Relaxed structures from a DFT study of CH3 adsorbed on Al-terminated RuAl(100) precovered with 16.7 O per nm²

They can include metastable forms and reference structures, such as a clean host or a free molecule. Learned potentials proposed many of the starting structures, and made any amorphous part.

A slab (Al48CH3O18Ru36), relaxed in rev-vdW-DF2 with the first 48 atoms held:
106
Lattice="10.7907 0 0 -4.1503 9.9606 0 0 0 25" pbc="T T F"
Al 0 0 6
Al 4.15 0.83 6
Al 8.3 1.66 6
Al 1.66 2.49 6
Al 5.81 3.32 6
Al -0.83 4.15 6
Al 3.32 4.98 6
Al 7.471 5.81 6
Al 0.83 6.64 6
Al 4.98 7.471 6
Al -1.66 8.3 6
Al 2.49 9.131 6
Ru 2.075 0.415 7.496
Ru 6.225 1.245 7.496
Ru -0.415 2.075 7.496
Ru 3.735 2.905 7.496
Ru 7.886 3.735 7.496
Ru 1.245 4.565 7.496
Ru 5.395 5.395 7.496
Ru -1.245 6.225 7.496
Ru 2.905 7.056 7.496
Ru 7.055 7.886 7.496
Ru 0.415 8.716 7.496
Ru 4.565 9.546 7.496
Al 0 0 8.993
Al 4.15 0.83 8.993
Al 8.3 1.66 8.993
Al 1.66 2.49 8.993
Al 5.81 3.32 8.993
Al -0.83 4.15 8.993
Al 3.32 4.98 8.993
Al 7.471 5.81 8.993
Al 0.83 6.64 8.993
Al 4.98 7.471 8.993
Al -1.66 8.3 8.993
Al 2.49 9.131 8.993
Ru 2.075 0.415 10.489
Ru 6.225 1.245 10.489
Ru -0.415 2.075 10.489
Ru 3.735 2.905 10.489
Ru 7.886 3.735 10.489
Ru 1.245 4.565 10.489
Ru 5.395 5.395 10.489
Ru -1.245 6.225 10.489
Ru 2.905 7.056 10.489
Ru 7.055 7.886 10.489
Ru 0.415 8.716 10.489
Ru 4.565 9.546 10.489
Al 10.769 0.013 11.915
Al 4.152 0.823 11.871
Al 4.89 7.448 11.875
Al -1.689 8.271 11.94
Al 2.435 9.136 11.916
Al 8.289 1.637 11.969
Al 1.688 2.543 11.953
Al 5.934 3.439 12.003
Al -0.754 4.179 11.969
Al 3.28 4.972 11.988
Al 7.446 5.798 11.976
Al 0.798 6.593 12.013
Ru 6.861 7.912 13.293
Ru 2.126 0.435 13.355
Ru 6.073 1.321 13.417
Ru 5.255 5.522 13.403
Ru -1.29 6.264 13.387
Ru 4.521 9.446 13.368
Ru -0.354 2.007 13.476
Ru 3.982 2.849 13.463
Ru 8.145 3.729 13.507
Ru 2.805 7.046 13.463
Ru 0.386 8.745 13.459
Ru 1.232 4.516 13.656
O 7.269 0.197 14.829
O -0.87 9.589 14.848
Al -2.12 8.313 14.902
O 1.017 1.096 14.969
O 2.756 3.581 15.02
O 1.475 7.7 15.046
O 9.162 2.691 15.057
Al 6.015 3.746 15.227
O 7.55 4.659 15.276
Al 10.342 0.008 15.361
Al 3.17 5.347 15.439
Al 0.398 6.183 15.503
O 6.94 8.341 15.597
O 4.994 5.222 15.705
O -1.307 6.973 15.659
Al 8.033 1.495 15.848
Al -0.22 3.56 15.866
Al 2.772 8.694 15.942
Al 2.183 2.161 16.058
Al 5.77 6.912 16.247
O 4.178 7.677 16.204
O 6.451 2.324 16.347
Al -2.362 5.677 16.456
O 9.265 0.552 16.606
Al 5.182 1.071 16.729
O -0.752 4.972 16.736
O 3.605 1.627 16.863
O 0.842 2.75 16.931
O 1.843 9.59 17.108
C 2.148 5.685 17.182
O 7.053 6.322 17.273
H 1.428 6.484 17.467
H 1.763 4.756 17.624
H 3.033 6.016 17.758

A slab (Al48CH3O18Ru36), relaxed in rev-vdW-DF2 with the first 48 atoms held:
106
Lattice="10.7907 0 0 -4.1503 9.9606 0 0 0 25" pbc="T T F"
Al 0 0 6
Al 4.15 0.83 6
Al 8.3 1.66 6
Al 1.66 2.49 6
Al 5.81 3.32 6
Al -0.83 4.15 6
Al 3.32 4.98 6
Al 7.471 5.81 6
Al 0.83 6.64 6
Al 4.98 7.471 6
Al -1.66 8.3 6
Al 2.49 9.131 6
Ru 2.075 0.415 7.496
Ru 6.225 1.245 7.496
Ru -0.415 2.075 7.496
Ru 3.735 2.905 7.496
Ru 7.886 3.735 7.496
Ru 1.245 4.565 7.496
Ru 5.395 5.395 7.496
Ru -1.245 6.225 7.496
Ru 2.905 7.056 7.496
Ru 7.055 7.886 7.496
Ru 0.415 8.716 7.496
Ru 4.565 9.546 7.496
Al 0 0 8.993
Al 4.15 0.83 8.993
Al 8.3 1.66 8.993
Al 1.66 2.49 8.993
Al 5.81 3.32 8.993
Al -0.83 4.15 8.993
Al 3.32 4.98 8.993
Al 7.471 5.81 8.993
Al 0.83 6.64 8.993
Al 4.98 7.471 8.993
Al -1.66 8.3 8.993
Al 2.49 9.131 8.993
Ru 2.075 0.415 10.489
Ru 6.225 1.245 10.489
Ru -0.415 2.075 10.489
Ru 3.735 2.905 10.489
Ru 7.886 3.735 10.489
Ru 1.245 4.565 10.489
Ru 5.395 5.395 10.489
Ru -1.245 6.225 10.489
Ru 2.905 7.056 10.489
Ru 7.055 7.886 10.489
Ru 0.415 8.716 10.489
Ru 4.565 9.546 10.489
Al 4.074 0.791 11.931
Al 1.662 2.539 11.935
Al -0.808 4.145 11.94
Al 0.778 6.61 11.915
Al 2.489 9.165 11.916
Al 6.61 9.951 11.895
Al 8.229 1.637 11.993
Al 5.902 3.364 11.956
Al 3.346 4.989 11.965
Al 7.511 5.848 12.003
Al 4.913 7.428 11.981
Al -1.594 8.291 12.09
Ru 1.878 0.512 13.347
Ru -0.484 2.016 13.4
Ru 5.391 5.393 13.362
Ru -1.13 6.106 13.429
Ru 2.658 7.045 13.392
Ru 7.035 7.926 13.402
Ru 4.607 9.443 13.427
Ru 5.999 1.308 13.473
Ru 3.935 2.858 13.472
Ru 7.964 3.791 13.497
Ru 1.327 4.495 13.464
Ru 0.558 8.791 13.512
O 7.379 0.136 14.9
O 9.06 2.69 14.987
O 5.922 8.656 15.039
O 2.781 3.813 15.07
O 4.439 0.164 15.219
Al 3.427 5.553 15.183
O 1.452 7.678 15.173
Al -1.295 9.312 15.334
Al -0.316 3.788 15.412
Al 6.181 3.836 15.383
O 7.68 4.746 15.382
Al 10.616 0.378 15.53
O -0.717 5.535 15.649
O 1.629 0.634 15.731
O 5.119 5.253 15.702
Al -2.454 6.404 15.79
Al 8.051 1.474 15.957
Al 5.559 7.11 16.014
Al 2.696 8.709 16.044
Al 2.248 2.406 16.244
O 3.791 7.282 16.242
O 6.467 2.329 16.315
Al 0.279 6.894 16.339
O -1.243 7.854 16.287
O 0.699 3.089 16.615
O 9.4 0.72 16.72
Al 5.133 1.069 16.67
O 7.049 6.946 16.823
O 3.712 1.986 17.068
O 2.034 9.754 17.261
H 1.896 5.571 17.888
C 1.159 6.384 18.002
H 1.662 7.226 18.502
H 0.39 5.994 18.689

A slab (Al48CH3O18Ru36), relaxed in rev-vdW-DF2 with the first 48 atoms held:
106
Lattice="10.7907 0 0 -4.1503 9.9606 0 0 0 25" pbc="T T F"
Al 0 0 6
Al 4.15 0.83 6
Al 8.3 1.66 6
Al 1.66 2.49 6
Al 5.81 3.32 6
Al -0.83 4.15 6
Al 3.32 4.98 6
Al 7.471 5.81 6
Al 0.83 6.64 6
Al 4.98 7.471 6
Al -1.66 8.3 6
Al 2.49 9.131 6
Ru 2.075 0.415 7.496
Ru 6.225 1.245 7.496
Ru -0.415 2.075 7.496
Ru 3.735 2.905 7.496
Ru 7.886 3.735 7.496
Ru 1.245 4.565 7.496
Ru 5.395 5.395 7.496
Ru -1.245 6.225 7.496
Ru 2.905 7.056 7.496
Ru 7.055 7.886 7.496
Ru 0.415 8.716 7.496
Ru 4.565 9.546 7.496
Al 0 0 8.993
Al 4.15 0.83 8.993
Al 8.3 1.66 8.993
Al 1.66 2.49 8.993
Al 5.81 3.32 8.993
Al -0.83 4.15 8.993
Al 3.32 4.98 8.993
Al 7.471 5.81 8.993
Al 0.83 6.64 8.993
Al 4.98 7.471 8.993
Al -1.66 8.3 8.993
Al 2.49 9.131 8.993
Ru 2.075 0.415 10.489
Ru 6.225 1.245 10.489
Ru -0.415 2.075 10.489
Ru 3.735 2.905 10.489
Ru 7.886 3.735 10.489
Ru 1.245 4.565 10.489
Ru 5.395 5.395 10.489
Ru -1.245 6.225 10.489
Ru 2.905 7.056 10.489
Ru 7.055 7.886 10.489
Ru 0.415 8.716 10.489
Ru 4.565 9.546 10.489
Al 1.678 2.564 11.906
Al 5.743 3.251 11.948
Al -0.814 4.191 11.918
Al 3.303 4.992 11.888
Al 0.806 6.59 11.927
Al 6.607 9.942 11.913
Al 4.201 0.881 11.974
Al 8.281 1.596 11.982
Al 7.499 5.883 12.007
Al 5.025 7.5 11.962
Al -1.679 8.195 11.951
Al 2.527 9.181 12.001
Ru 2.05 0.427 13.302
Ru 7.826 3.724 13.325
Ru -0.344 2.122 13.364
Ru 3.661 3.027 13.398
Ru 5.388 5.349 13.404
Ru 2.914 7.018 13.39
Ru 7.072 7.985 13.438
Ru 0.374 8.63 13.381
Ru 1.228 4.615 13.513
Ru 4.675 9.547 13.489
Ru 6.246 1.239 13.637
Ru -1.23 6.12 13.597
Al 4.125 0.901 14.809
O 9.149 3.058 14.782
O 6.481 4.269 14.828
O -1.026 9.383 14.8
O 1.061 1.393 14.896
O 4.23 6.278 14.895
O 1.552 7.795 14.939
Al 2.765 9.105 14.923
O 2.601 3.987 14.998
O 0.001 5.29 15.149
Al 10.481 0.306 15.439
Al 8.195 1.613 15.379
Al 5.589 7.458 15.506
Al -1.94 7.966 15.498
Al 7.691 5.428 15.551
O -3.62 8.724 15.612
O 4.392 8.8 15.673
Al 5.242 3.093 15.845
O 6.541 1.873 15.941
Al 2.035 2.553 15.962
Al -0.642 3.844 16.107
O 3.672 1.828 16.235
Al 3.36 5.247 16.163
Al 0.696 6.692 16.151
O 9.467 1.224 16.503
O 6.648 6.453 16.454
O -0.776 7.45 16.675
O 0.749 3.203 16.885
O 4.601 4.304 16.873
O 2.115 6.134 16.932
C 8.63 4.487 17.316
H 7.536 4.417 17.476
H 8.942 3.56 17.852
H -1.823 5.345 17.918

A slab (Al48O18Ru36), relaxed in rev-vdW-DF2 with the first 48 atoms held:
102
Lattice="10.7907 0 0 -4.1503 9.9606 0 0 0 25" pbc="T T F"
Al 0 0 6
Al 4.15 0.83 6
Al 8.3 1.66 6
Al 1.66 2.49 6
Al 5.81 3.32 6
Al -0.83 4.15 6
Al 3.32 4.98 6
Al 7.471 5.81 6
Al 0.83 6.64 6
Al 4.98 7.471 6
Al -1.66 8.3 6
Al 2.49 9.131 6
Ru 2.075 0.415 7.496
Ru 6.225 1.245 7.496
Ru -0.415 2.075 7.496
Ru 3.735 2.905 7.496
Ru 7.886 3.735 7.496
Ru 1.245 4.565 7.496
Ru 5.395 5.395 7.496
Ru -1.245 6.225 7.496
Ru 2.905 7.056 7.496
Ru 7.055 7.886 7.496
Ru 0.415 8.716 7.496
Ru 4.565 9.546 7.496
Al 0 0 8.993
Al 4.15 0.83 8.993
Al 8.3 1.66 8.993
Al 1.66 2.49 8.993
Al 5.81 3.32 8.993
Al -0.83 4.15 8.993
Al 3.32 4.98 8.993
Al 7.471 5.81 8.993
Al 0.83 6.64 8.993
Al 4.98 7.471 8.993
Al -1.66 8.3 8.993
Al 2.49 9.131 8.993
Ru 2.075 0.415 10.489
Ru 6.225 1.245 10.489
Ru -0.415 2.075 10.489
Ru 3.735 2.905 10.489
Ru 7.886 3.735 10.489
Ru 1.245 4.565 10.489
Ru 5.395 5.395 10.489
Ru -1.245 6.225 10.489
Ru 2.905 7.056 10.489
Ru 7.055 7.886 10.489
Ru 0.415 8.716 10.489
Ru 4.565 9.546 10.489
Al 0.004 0.033 11.895
Al 1.654 2.543 11.931
Al 5.713 3.288 11.929
Al -0.847 4.17 11.949
Al 3.301 5.017 11.915
Al 5.02 7.475 11.935
Al 4.212 0.869 11.984
Al 8.291 1.601 11.971
Al 7.487 5.895 12.037
Al 0.836 6.587 11.954
Al -1.648 8.172 11.957
Al 2.496 9.169 11.994
Ru 2.116 0.38 13.326
Ru 7.745 3.664 13.292
Ru -0.412 2.143 13.372
Ru 3.651 3.021 13.388
Ru 5.347 5.394 13.442
Ru 7.083 8.042 13.4
Ru 0.369 8.622 13.441
Ru 4.669 9.505 13.363
Ru 1.25 4.586 13.547
Ru 2.956 7.067 13.474
Ru 6.258 1.261 13.599
Ru -1.173 6.049 13.578
Al 4.14 0.816 14.816
O 1.097 1.429 14.868
O 6.405 4.248 14.863
O -1.062 9.292 14.884
O 2.662 3.998 15.028
O 1.62 7.893 15.011
Al 2.836 9.26 14.974
O 4.318 6.406 15.056
O 0.024 5.158 15.206
Al 10.332 0.412 15.27
Al 7.796 5.317 15.399
Al 8.043 2.502 15.518
Al 5.706 7.578 15.498
O -3.674 8.912 15.605
Al -2.133 7.9 15.68
O 4.573 9.094 15.658
Al 5.187 3.056 15.943
O 6.5 1.822 16.002
O 9.607 1.849 16.025
Al 2.11 2.525 15.96
Al 0.692 6.667 16.122
O 3.739 1.802 16.234
Al -0.471 3.636 16.249
Al 3.384 5.284 16.209
O 7.093 6.653 16.258
O 8.584 4.053 16.402
O -0.813 7.334 16.657
O 4.613 4.331 16.933
O 2.107 6.15 16.941
O 0.966 3.175 17.055
